Relaxed structures from a DFT study of these cases:
- an O vacancy near the interface of amorphous HfO2 on amorphous InGaZn4O7
- an O vacancy with added F near the interface of amorphous HfO2 on amorphous InGaZn4O7

They can include metastable forms and reference structures, such as a clean host or a free molecule. Learned potentials proposed many of the starting structures, and made any amorphous part.

A periodic cell (FGa11Hf40In11O156Zn44, net moment 1 μB), relaxed in r2SCAN:
263
Lattice="11 0 0 0 11 0 0 0 26.5684" pbc="T T T"
O 4.379 8.602 0.119
O 10.937 7.107 0.545
O 2.947 6.453 0.646
In 1.482 2.503 0.859
O 6.756 8.964 0.92
O 9.707 9.488 0.867
Zn 7.33 7.107 1.121
Zn 0.14 10.783 1.065
O 6.17 5.546 1.309
Zn 5.889 1.788 1.445
O 1.869 9.963 1.405
O 1.279 4.467 1.473
Zn 2.863 8.355 1.453
O 5.164 10.973 1.521
In 7.98 10.502 1.592
O 10.856 1.566 2.017
Zn 4.421 5.997 1.972
Zn 3.317 0.043 2.154
Zn 10.166 7.918 2.181
O 7.791 1.44 2.299
O 2.627 1.843 2.481
Zn 5.53 9.136 2.532
O 5.381 3.25 2.567
O 8.898 4.122 2.65
Zn 6.92 4.356 2.69
Ga 9.294 2.357 2.767
O 8.419 7.254 2.775
O 4.227 7.789 2.86
Zn 1.461 5.169 3.221
O 3.444 5.409 3.601
O 0.111 6.516 3.631
O 7.046 9.954 3.58
Zn 0.977 1.834 3.721
In 3.734 3.208 3.752
O 10.259 9.175 3.896
O 3.999 10.559 3.999
In 9.048 5.7 4.104
Zn 5.793 0.244 4.382
O 1.71 3.521 4.431
Zn 8.212 8.685 4.448
O 9.954 1.873 4.504
O 2.191 8.352 4.548
O 7.097 4.871 4.609
Ga 3.608 7.029 4.604
Zn 10.141 10.937 4.718
Ga 0.405 7.958 4.758
O 5.038 2.056 5.029
O 1.274 0.289 5.085
Ga 2.743 10.022 5.165
Zn 6.385 3.354 5.477
O 8.282 7.191 5.656
O 5.061 7.379 5.68
O 10.065 4.954 5.841
Zn 1.06 4.684 5.911
Zn 9.573 3.063 6.099
Zn 6.534 6.137 6.076
O 8.909 10.377 6.11
O 2.4 6.094 6.239
O 6.015 10.841 6.381
Ga 1.197 1.339 6.639
O 0.11 7.938 6.57
O 7.783 2.408 6.732
Zn 5.38 8.977 6.713
Zn 4.691 1.308 6.773
Ga 7.701 0.492 6.932
O 0.469 2.984 6.921
O 5.377 4.502 6.878
O 3.287 9.472 6.884
In 9.486 6.565 7.295
O 2.868 1.12 7.398
Zn 10.208 9.555 7.371
Zn 3.726 5.292 7.454
Zn 2.015 7.667 7.536
O 0.138 0.274 7.72
O 7.673 5.505 7.956
O 6.375 8.338 8.311
In 6.627 3.632 8.406
O 5.246 2.015 8.518
Ga 2.672 10.454 8.467
Zn 0.674 3.878 8.702
O 10.723 5.57 8.701
O 7.719 0.259 8.753
O 3.525 6.894 8.813
O 9.436 8.377 8.771
O 2.63 4.15 8.876
O 1.498 9.061 8.882
Zn 3.335 2.358 9.198
Ga 0.256 0.927 9.447
Zn 4.658 8.363 9.397
Zn 5.79 0.515 9.591
In 6.743 6.458 9.553
O 4.221 10.253 9.588
O 2.062 0.779 9.835
O 10.687 2.605 9.805
In 7.736 9.334 9.797
O 5.375 4.896 10.048
In 10.965 8.938 10.326
Zn 8.282 1.349 10.443
O 7.382 3.11 10.429
In 3.333 5.516 10.424
Ga 10.249 5.908 10.406
O 10.126 10.896 10.417
O 6.097 8.02 10.815
O 8.425 6.121 10.866
O 4.048 2.13 11.061
O 0.528 7.071 11.113
O 6.925 10.987 11.115
Zn 5.574 3.348 11.353
In 3.379 0.009 11.509
O 8.977 8.873 11.516
Zn 8.41 4.271 11.638
Zn 10.742 2.631 11.75
O 10.418 4.566 11.727
O 1.61 9.831 11.927
O 2.3 4.626 12.077
O 3.745 6.924 12.053
Zn 2.167 8.035 12.169
O 9.078 1.608 12.341
Zn 9.417 10.637 12.269
Zn 2.702 2.675 12.394
Zn 8.336 7.377 12.521
Ga 5.221 7.96 12.498
O 4.738 9.739 12.604
Zn 0.654 5.685 12.757
O 0.973 1.84 12.982
Zn 6.406 10.804 12.967
O 5.117 3.992 13.188
O 6.574 7.05 13.394
O 3.718 0.931 13.466
O 8.188 4.135 13.578
Zn 3.451 5.066 13.652
Zn 1.081 10.818 13.666
O 6.564 1.632 13.85
O 9.609 6.653 13.849
O 1.44 7.171 13.757
Ga 8.292 2.295 13.918
Zn 6.452 5.118 13.901
O 10.22 9.98 13.912
O 7.17 9.61 14.329
O 2.877 3.159 14.41
Zn 10.778 8.125 14.357
Zn 4.082 10.256 14.593
Hf 4.785 2.237 14.688
F 10.858 4.267 14.701
O 4.534 8.207 14.764
O 2.2 9.684 14.884
Hf 1.067 2.581 14.996
O 9.46 1.663 15.224
Hf 9.125 5.355 15.339
O 3.067 5.721 15.447
Hf 2.609 7.694 15.439
Hf 8.786 10.283 15.423
Hf 6.489 7.895 15.53
O 1.072 0.786 15.587
O 7.197 5.92 15.59
O 4.774 0.685 16.028
O 5.033 3.758 16.067
O 8.513 8.318 16.097
O 8.147 3.781 16.229
O 0.671 7.894 16.173
O 7.587 0.494 16.524
O 10.298 9.968 16.677
O 1.73 3.306 16.784
Hf 1.36 10.231 16.905
O 5.365 6.593 17.027
O 5.919 9.12 17.047
Hf 3.321 4.608 17.145
O 9.774 6.004 17.085
Hf 8.734 2.108 17.248
O 2.931 8.784 17.193
Hf 6.552 4.722 17.395
Hf 10.161 7.98 17.522
Hf 5.861 0.091 17.67
O 1.935 0.699 18.094
O 10.219 3.512 18.081
Hf 4.476 7.93 18.213
O 10.151 1.023 18.304
O 7.224 2.886 18.344
O 2.941 6.238 18.31
Hf 0.877 2.293 18.534
O 4.853 4.296 18.512
O 7.665 5.82 18.723
O 0.436 9.303 18.674
O 8.774 8.671 18.92
O 7.489 0.312 19.006
O 4.722 9.91 18.969
O 5.085 1.512 19.212
O 2.294 3.813 19.178
Hf 9.546 5.118 19.19
O 0.176 6.719 19.211
Hf 9.331 10.617 19.59
O 5.624 7.429 19.847
Hf 4.17 3.249 20.102
Hf 1.792 5.674 20.077
Hf 7.191 2.014 20.337
Hf 7.653 7.711 20.306
O 8.626 3.651 20.403
O 0.613 2.017 20.531
Hf 1.111 8.853 20.46
Hf 4.361 0.002 20.566
O 2.726 7.566 20.616
O 2.397 10.371 20.604
O 10.92 4.668 20.756
O 8.964 1.14 20.855
O 8.947 6.408 20.944
O 5.876 3.439 21.115
O 10.859 10.382 21.063
O 3.333 1.701 21.2
O 3.513 4.972 21.196
O 8.334 9.529 21.282
O 6.157 0.535 21.44
Hf 9.99 2.759 21.59
Hf 4.677 7.39 21.689
Hf 1.575 0.777 21.885
O 4.699 9.457 21.89
O 10.94 7.981 22.051
O 6.697 7.995 22.169
O 1.377 5.928 22.314
Hf 10.181 5.904 22.489
O 5.721 5.89 22.63
O 7.823 2.545 22.673
Hf 6.58 10.047 22.731
O 1.68 3.189 22.931
Hf 9.885 9.88 22.87
O 10.813 1.153 22.971
Hf 6.513 4.079 22.991
O 1.595 9.71 23.003
Hf 2.889 4.633 23.14
O 10.268 3.952 23.223
O 8.245 5.492 23.447
O 3.55 7.307 23.367
Hf 1.514 7.692 23.476
O 4.588 3.482 23.629
O 8.274 10.899 23.558
O 2.37 0.967 23.804
O 8.825 8.275 23.783
Hf 7.092 7.087 24.107
O 5.711 0.596 24.229
Hf 0.496 2.461 24.524
O 10.924 6.719 24.47
O 6.05 8.899 24.505
Hf 7.729 1.507 24.668
O 2.418 5.676 24.835
O 10.762 9.682 24.755
Hf 4.053 1.878 24.865
Zn 9.109 4.152 24.92
O 7.161 3.579 24.982
Hf 1.832 10.418 25.034
O 9.515 2.096 25.13
O 5.582 6.103 25.242
O 2.118 8.395 25.293
Hf 3.891 7.143 25.473
O 2.375 2.923 25.575
O 10.955 4.111 25.744
Hf 9.831 8.102 25.656
O 3.656 0.026 25.781
O 8.168 7.006 25.913
O 0.801 0.885 26.05
Hf 5.547 10.174 26.082
O 7.281 0.371 26.312
Zn 5.895 4.396 26.285
O 5.1 2.593 26.382
Hf 1.079 5.635 26.415

A periodic cell (FGa11Hf40In11O156Zn44, charge +1), relaxed in r2SCAN:
263
Lattice="11 0 0 0 11 0 0 0 26.5684" pbc="T T T"
O 4.378 8.598 0.151
O 10.941 7.097 0.537
O 2.946 6.456 0.665
In 1.465 2.488 0.851
O 6.768 8.952 0.917
O 9.717 9.478 0.854
Zn 7.337 7.093 1.104
Zn 0.161 10.759 1.059
O 6.177 5.531 1.309
Zn 5.902 1.777 1.426
O 1.278 4.452 1.48
Zn 2.856 8.344 1.463
O 1.859 9.942 1.51
O 5.165 10.965 1.524
In 7.992 10.496 1.572
O 10.858 1.548 2.025
Zn 4.43 6 1.967
Zn 3.325 0.039 2.167
Zn 10.175 7.912 2.164
O 7.8 1.425 2.301
O 2.628 1.841 2.478
Zn 5.537 9.13 2.511
O 5.402 3.225 2.576
O 8.904 4.108 2.662
Zn 6.929 4.348 2.686
Ga 9.3 2.343 2.768
O 8.432 7.241 2.77
O 4.245 7.784 2.878
Zn 1.479 5.164 3.217
O 3.458 5.404 3.611
O 0.125 6.506 3.641
O 7.055 9.947 3.575
Zn 0.987 1.827 3.714
In 3.74 3.198 3.735
O 10.259 9.169 3.899
O 4.01 10.566 4.018
In 9.06 5.69 4.101
Zn 5.806 0.236 4.378
O 1.725 3.51 4.44
Zn 8.213 8.656 4.407
O 9.96 1.868 4.511
O 7.104 4.87 4.613
Ga 3.629 7.033 4.599
O 2.202 8.345 4.578
Zn 10.141 10.93 4.713
Ga 0.412 7.957 4.755
O 5.044 2.055 5.034
O 1.282 0.287 5.086
Ga 2.751 10.022 5.171
Zn 6.38 3.357 5.467
O 8.286 7.189 5.652
O 5.059 7.372 5.71
O 10.065 4.95 5.846
Zn 1.063 4.682 5.907
Zn 9.577 3.059 6.096
Zn 6.541 6.137 6.072
O 8.924 10.405 6.127
O 2.393 6.084 6.263
O 6.028 10.847 6.388
Ga 1.208 1.343 6.631
O 0.108 7.941 6.567
O 7.782 2.42 6.744
Zn 5.387 8.983 6.719
Zn 4.697 1.306 6.773
Ga 7.707 0.503 6.942
O 0.475 2.983 6.92
O 5.372 4.5 6.881
O 3.305 9.488 6.893
In 9.488 6.572 7.29
O 2.877 1.134 7.397
Zn 10.216 9.562 7.369
Zn 3.731 5.303 7.472
Zn 2.014 7.663 7.536
O 0.165 0.27 7.716
O 7.665 5.514 7.958
O 6.377 8.347 8.32
In 6.61 3.647 8.406
O 5.252 2.014 8.524
Ga 2.679 10.461 8.47
Zn 0.684 3.889 8.695
O 10.739 5.585 8.683
O 7.719 0.267 8.763
O 3.531 6.895 8.825
O 9.438 8.383 8.767
O 2.635 4.159 8.899
O 1.511 9.061 8.873
Zn 3.336 2.362 9.202
Ga 0.274 0.939 9.435
Zn 4.655 8.362 9.418
Zn 5.8 0.514 9.598
In 6.743 6.478 9.553
O 4.233 10.257 9.598
O 2.076 0.786 9.828
O 10.691 2.611 9.782
In 7.749 9.339 9.81
O 5.372 4.918 10.048
In 10.985 8.947 10.32
Zn 8.262 1.367 10.439
O 7.367 3.13 10.408
Ga 10.274 5.925 10.389
O 10.146 10.897 10.391
In 3.318 5.533 10.453
O 8.445 6.158 10.832
O 6.117 8.042 10.818
O 4.038 2.144 11.069
O 0.537 7.088 11.112
O 6.935 10.984 11.128
Zn 5.557 3.362 11.351
In 3.421 0.019 11.518
O 9.001 8.89 11.514
Zn 8.406 4.314 11.601
Zn 10.734 2.657 11.726
O 10.41 4.575 11.689
O 1.659 9.843 11.906
O 3.773 6.988 12.001
O 2.266 4.671 12.098
Zn 2.168 8.036 12.176
Zn 9.462 10.669 12.231
O 9.056 1.638 12.305
Zn 2.674 2.706 12.398
Zn 8.399 7.382 12.529
Ga 5.248 7.984 12.514
O 4.807 9.777 12.658
Zn 0.504 5.754 12.85
O 0.94 1.876 12.978
Zn 6.489 10.78 13.015
O 5.048 3.989 13.176
O 6.633 7.097 13.391
O 3.623 0.933 13.464
O 8.138 4.205 13.523
Zn 1.169 10.863 13.639
Zn 3.368 5.047 13.702
O 6.535 1.646 13.821
Ga 8.234 2.396 13.843
Zn 6.399 5.13 13.822
O 9.757 6.622 13.765
O 1.471 7.219 13.781
O 10.302 10.047 13.849
O 2.81 3.157 14.432
Zn 10.772 8.196 14.38
O 7.349 9.638 14.424
Zn 4.099 10.256 14.619
Hf 4.734 2.23 14.68
F 10.761 4.322 14.79
O 4.562 8.186 14.765
O 2.21 9.726 14.918
Hf 0.965 2.619 14.992
O 9.414 1.706 15.127
Hf 8.88 10.622 15.306
Hf 9.057 5.63 15.476
O 3.048 5.729 15.485
O 7.006 5.786 15.547
Hf 2.621 7.711 15.455
O 0.92 0.805 15.594
Hf 6.506 7.838 15.57
O 4.783 0.651 15.983
O 8.618 7.662 16.018
O 4.969 3.697 16.09
O 0.674 7.94 16.191
O 8.24 3.89 16.3
O 7.572 0.616 16.507
O 10.087 9.835 16.578
O 1.664 3.295 16.783
Hf 1.284 10.237 16.887
O 6.02 9.12 17.04
O 5.369 6.622 17.062
Hf 3.278 4.567 17.16
O 2.906 8.801 17.217
Hf 8.717 2.195 17.285
O 9.981 5.876 17.261
Hf 6.511 4.715 17.404
Hf 10.159 7.9 17.545
Hf 5.89 0.082 17.648
O 1.968 0.666 18.046
O 10.175 0.957 18.169
O 10.192 3.429 18.217
Hf 4.441 7.915 18.248
O 2.941 6.221 18.308
O 7.215 2.905 18.38
Hf 0.888 2.248 18.516
O 4.826 4.282 18.519
O 0.306 9.417 18.631
O 7.648 5.813 18.699
O 8.733 8.643 18.858
O 4.749 9.885 18.938
O 7.504 0.296 18.981
O 5.085 1.487 19.198
O 2.297 3.788 19.162
Hf 9.486 5.065 19.244
O 0.314 6.926 19.346
Hf 9.368 10.585 19.514
O 5.63 7.42 19.851
Hf 4.167 3.208 20.103
Hf 1.833 5.666 20.09
Hf 7.65 7.721 20.298
Hf 7.188 1.964 20.358
Hf 1.062 8.758 20.373
O 0.636 1.976 20.51
O 8.59 3.655 20.467
O 2.386 10.304 20.531
Hf 4.34 10.957 20.532
O 2.774 7.565 20.587
O 10.934 4.679 20.731
O 9.008 1.133 20.778
O 8.963 6.415 20.923
O 10.867 10.331 21.036
O 5.869 3.402 21.114
O 3.318 1.648 21.186
O 3.535 4.966 21.182
O 8.354 9.506 21.239
O 6.145 0.495 21.42
Hf 10.024 2.727 21.567
Hf 4.679 7.38 21.687
Hf 1.576 0.682 21.846
O 4.675 9.443 21.892
O 10.944 7.982 22.06
O 6.693 7.998 22.173
O 1.394 5.942 22.305
Hf 10.195 5.894 22.481
O 5.732 5.872 22.633
O 7.805 2.476 22.66
Hf 9.857 9.845 22.823
Hf 6.536 10.043 22.752
O 10.824 1.146 22.928
O 1.715 3.254 22.961
Hf 6.536 4.055 22.971
O 1.659 9.71 22.989
Hf 2.942 4.674 23.148
O 10.279 3.932 23.197
O 8.257 5.472 23.429
O 3.547 7.26 23.364
Hf 1.518 7.703 23.47
O 8.26 10.863 23.544
O 4.612 3.473 23.632
O 2.34 0.99 23.787
O 8.823 8.242 23.765
Hf 7.091 7.062 24.093
O 5.707 0.558 24.219
Hf 0.532 2.45 24.488
O 10.937 6.699 24.464
O 6.016 8.862 24.517
Hf 7.747 1.488 24.651
O 10.78 9.644 24.702
Hf 4.05 1.876 24.856
Zn 9.133 4.124 24.904
O 2.441 5.663 24.867
O 7.182 3.562 24.964
Hf 1.834 10.417 25.002
O 9.536 2.07 25.093
O 5.581 6.092 25.25
O 2.137 8.399 25.288
Hf 3.898 7.147 25.481
O 2.39 2.895 25.593
Hf 9.838 8.084 25.633
O 10.974 4.085 25.737
O 3.65 0.015 25.767
O 8.175 6.991 25.902
O 0.805 0.858 26.05
Hf 5.541 10.164 26.079
O 7.274 0.365 26.307
Zn 5.905 4.384 26.263
O 5.118 2.58 26.368
Hf 1.084 5.617 26.415

A periodic cell (FGa11Hf40In11O156Zn44, charge +1), relaxed in r2SCAN:
263
Lattice="11 0 0 0 11 0 0 0 26.5684" pbc="T T T"
O 4.386 8.588 0.123
O 2.948 6.447 0.642
O 10.946 7.105 0.555
In 1.5 2.502 0.842
O 6.761 8.951 0.924
O 9.712 9.484 0.882
Zn 7.333 7.095 1.117
Zn 0.148 10.778 1.051
O 6.171 5.535 1.316
Zn 5.895 1.775 1.442
Zn 2.857 8.347 1.44
O 1.862 9.95 1.444
O 1.29 4.461 1.467
O 5.17 10.959 1.529
In 7.979 10.495 1.59
O 10.868 1.564 2.013
Zn 4.42 6 1.966
Zn 3.322 0.033 2.148
Zn 10.168 7.917 2.184
O 7.803 1.43 2.298
O 2.636 1.839 2.47
Zn 5.528 9.125 2.521
O 5.405 3.223 2.593
O 8.903 4.114 2.658
Zn 6.928 4.348 2.689
Ga 9.304 2.349 2.756
O 8.422 7.243 2.781
O 4.221 7.785 2.866
Zn 1.469 5.16 3.213
O 3.449 5.397 3.597
O 7.04 9.945 3.586
Zn 0.985 1.82 3.707
In 3.737 3.195 3.741
O 0.114 6.499 3.65
O 10.25 9.162 3.918
O 3.983 10.564 4.009
In 9.051 5.69 4.106
Zn 5.778 0.213 4.401
O 1.716 3.503 4.43
Zn 8.199 8.664 4.431
O 9.952 1.866 4.502
O 7.1 4.864 4.617
Ga 3.6 7.024 4.599
O 2.183 8.349 4.562
Zn 10.126 10.932 4.712
Ga 0.402 7.946 4.771
O 5.029 2.045 5.042
O 1.266 0.287 5.088
Ga 2.731 10.02 5.168
Zn 6.372 3.346 5.465
O 8.275 7.186 5.662
O 5.037 7.367 5.702
Zn 1.046 4.668 5.897
O 10.05 4.941 5.85
Zn 9.558 3.047 6.092
Zn 6.523 6.136 6.065
O 8.894 10.402 6.116
O 2.372 6.082 6.21
O 5.989 10.823 6.404
Ga 1.191 1.331 6.641
O 0.101 7.939 6.585
O 7.766 2.408 6.742
Zn 4.682 1.304 6.784
Zn 5.318 8.95 6.791
Ga 7.67 0.489 6.943
O 0.457 2.972 6.92
O 5.368 4.49 6.872
O 3.256 9.477 6.896
In 9.474 6.559 7.295
O 2.861 1.124 7.405
Zn 3.73 5.322 7.41
Zn 10.178 9.558 7.359
Zn 2.011 7.674 7.537
O 0.142 0.258 7.725
O 7.651 5.514 7.965
In 6.605 3.65 8.412
O 6.295 8.338 8.38
O 5.238 2.023 8.529
Ga 2.662 10.454 8.486
Zn 0.658 3.884 8.693
O 10.713 5.577 8.696
O 3.526 6.883 8.727
O 7.688 0.261 8.761
O 9.393 8.39 8.762
O 2.609 4.158 8.877
O 1.497 9.058 8.918
Zn 3.316 2.37 9.194
Ga 0.245 0.937 9.444
Zn 5.772 0.519 9.607
In 6.739 6.499 9.556
Zn 4.581 8.321 9.604
O 4.205 10.253 9.621
O 2.048 0.796 9.831
O 10.668 2.613 9.797
In 7.712 9.359 9.826
O 5.383 4.925 10.052
In 10.914 8.959 10.302
O 7.377 3.116 10.424
In 3.331 5.546 10.378
Ga 10.252 5.926 10.403
O 10.087 10.93 10.407
Zn 8.285 1.353 10.459
O 8.434 6.121 10.848
O 6.245 8.064 10.89
O 6.92 0.029 11.133
O 4.019 2.17 11.057
O 0.51 7.102 11.094
Zn 5.558 3.362 11.35
In 3.363 0.043 11.521
O 9.005 8.895 11.52
Zn 8.426 4.283 11.613
O 3.759 7.321 11.553
Zn 10.733 2.635 11.743
O 10.459 4.579 11.707
O 1.561 9.924 11.947
O 2.426 4.726 12.118
Zn 2.106 8.106 12.088
Zn 9.441 10.647 12.294
O 9.087 1.608 12.374
Zn 2.698 2.696 12.431
Zn 8.286 7.4 12.495
Ga 5.209 8.021 12.523
O 4.764 9.814 12.621
Zn 0.714 5.668 12.743
O 0.963 1.883 12.986
Zn 6.438 10.851 12.999
O 5.119 3.965 13.204
O 3.732 0.973 13.449
O 6.532 7.005 13.364
O 8.211 4.164 13.542
O 1.494 7.192 13.685
Zn 1.075 10.834 13.698
Zn 3.434 4.923 13.819
O 9.55 6.697 13.848
O 6.619 1.657 13.908
Zn 6.462 5.097 13.889
Ga 8.344 2.34 13.952
O 10.199 9.973 13.953
Zn 10.8 8.095 14.313
O 7.161 9.546 14.3
O 2.825 3.126 14.444
F 10.996 4.467 14.627
O 4.521 8.13 14.632
Zn 4.081 10.277 14.568
Hf 4.783 2.241 14.697
O 2.226 9.687 14.877
Hf 0.928 2.567 15.024
O 9.699 2.033 15.22
Hf 9.139 5.34 15.306
Hf 2.61 7.688 15.401
O 3.022 5.715 15.508
Hf 6.458 7.844 15.498
Hf 8.769 10.112 15.465
O 1.069 0.757 15.581
O 7.194 5.906 15.568
O 4.803 0.667 16.003
O 4.986 3.764 16.072
O 0.669 7.847 16.12
O 8.482 8.246 16.138
O 8.09 3.79 16.206
O 7.695 0.52 16.436
O 10.316 9.913 16.713
O 1.675 3.288 16.79
Hf 1.38 10.212 16.908
O 5.362 6.608 16.996
O 5.915 9.128 16.987
O 9.768 5.962 17.065
O 2.954 8.757 17.15
Hf 8.778 2.142 17.226
Hf 3.28 4.582 17.19
Hf 6.548 4.726 17.38
Hf 10.223 7.91 17.55
Hf 5.894 0.08 17.641
O 1.952 0.681 18.092
O 10.212 3.497 18.098
Hf 4.481 7.923 18.202
O 10.173 1.002 18.285
O 7.251 2.879 18.326
O 2.956 6.235 18.354
Hf 0.879 2.269 18.536
O 4.856 4.293 18.511
O 7.657 5.818 18.714
O 0.547 9.214 18.663
O 8.828 8.645 18.925
O 4.734 9.92 18.929
O 7.5 0.286 18.957
O 5.116 1.511 19.196
O 2.299 3.806 19.17
Hf 9.53 5.1 19.196
O 0.156 6.645 19.172
Hf 9.333 10.607 19.574
O 5.626 7.435 19.839
Hf 4.186 3.251 20.106
Hf 1.785 5.658 20.097
Hf 7.19 2.008 20.305
Hf 7.663 7.705 20.298
O 8.612 3.645 20.414
Hf 4.383 0.004 20.546
O 0.606 2.017 20.532
Hf 1.146 8.878 20.496
O 2.418 10.393 20.619
O 2.714 7.548 20.66
O 8.957 1.135 20.827
O 10.905 4.658 20.774
O 8.94 6.395 20.948
O 10.851 10.379 21.043
O 5.893 3.427 21.114
O 3.354 1.704 21.182
O 3.508 4.941 21.213
O 8.33 9.526 21.269
O 6.173 0.529 21.424
Hf 9.975 2.749 21.599
Hf 4.69 7.377 21.692
Hf 1.59 0.808 21.887
O 4.72 9.449 21.862
O 10.95 7.95 22.043
O 6.709 7.981 22.168
O 1.38 5.89 22.329
Hf 10.175 5.893 22.494
O 5.734 5.877 22.631
O 7.847 2.535 22.686
Hf 6.595 10.035 22.714
O 1.67 3.125 22.903
Hf 9.908 9.866 22.87
O 10.816 1.133 22.978
Hf 6.522 4.064 22.992
O 1.555 9.689 22.984
Hf 2.873 4.578 23.149
O 10.274 3.936 23.239
O 3.571 7.324 23.373
O 8.253 5.476 23.457
Hf 1.53 7.663 23.469
O 4.593 3.463 23.626
O 8.287 10.881 23.553
O 2.421 0.926 23.785
O 8.847 8.254 23.776
Hf 7.102 7.079 24.106
O 5.717 0.592 24.229
Hf 0.477 2.455 24.529
O 10.94 6.709 24.484
O 6.063 8.894 24.501
Hf 7.738 1.488 24.663
O 2.427 5.671 24.824
O 10.759 9.689 24.77
Hf 4.069 1.856 24.865
Zn 9.103 4.143 24.931
O 7.157 3.559 24.987
Hf 1.836 10.406 25.013
O 9.516 2.083 25.152
O 5.595 6.096 25.246
O 2.124 8.391 25.285
O 2.371 2.923 25.537
Hf 3.902 7.134 25.467
Hf 9.842 8.096 25.657
O 3.657 0.012 25.795
O 10.953 4.106 25.753
O 8.178 7.004 25.915
O 0.821 0.879 26.047
Hf 5.551 10.161 26.078
O 7.277 0.362 26.315
Zn 5.892 4.385 26.283
O 5.083 2.592 26.4
Hf 1.082 5.634 26.406
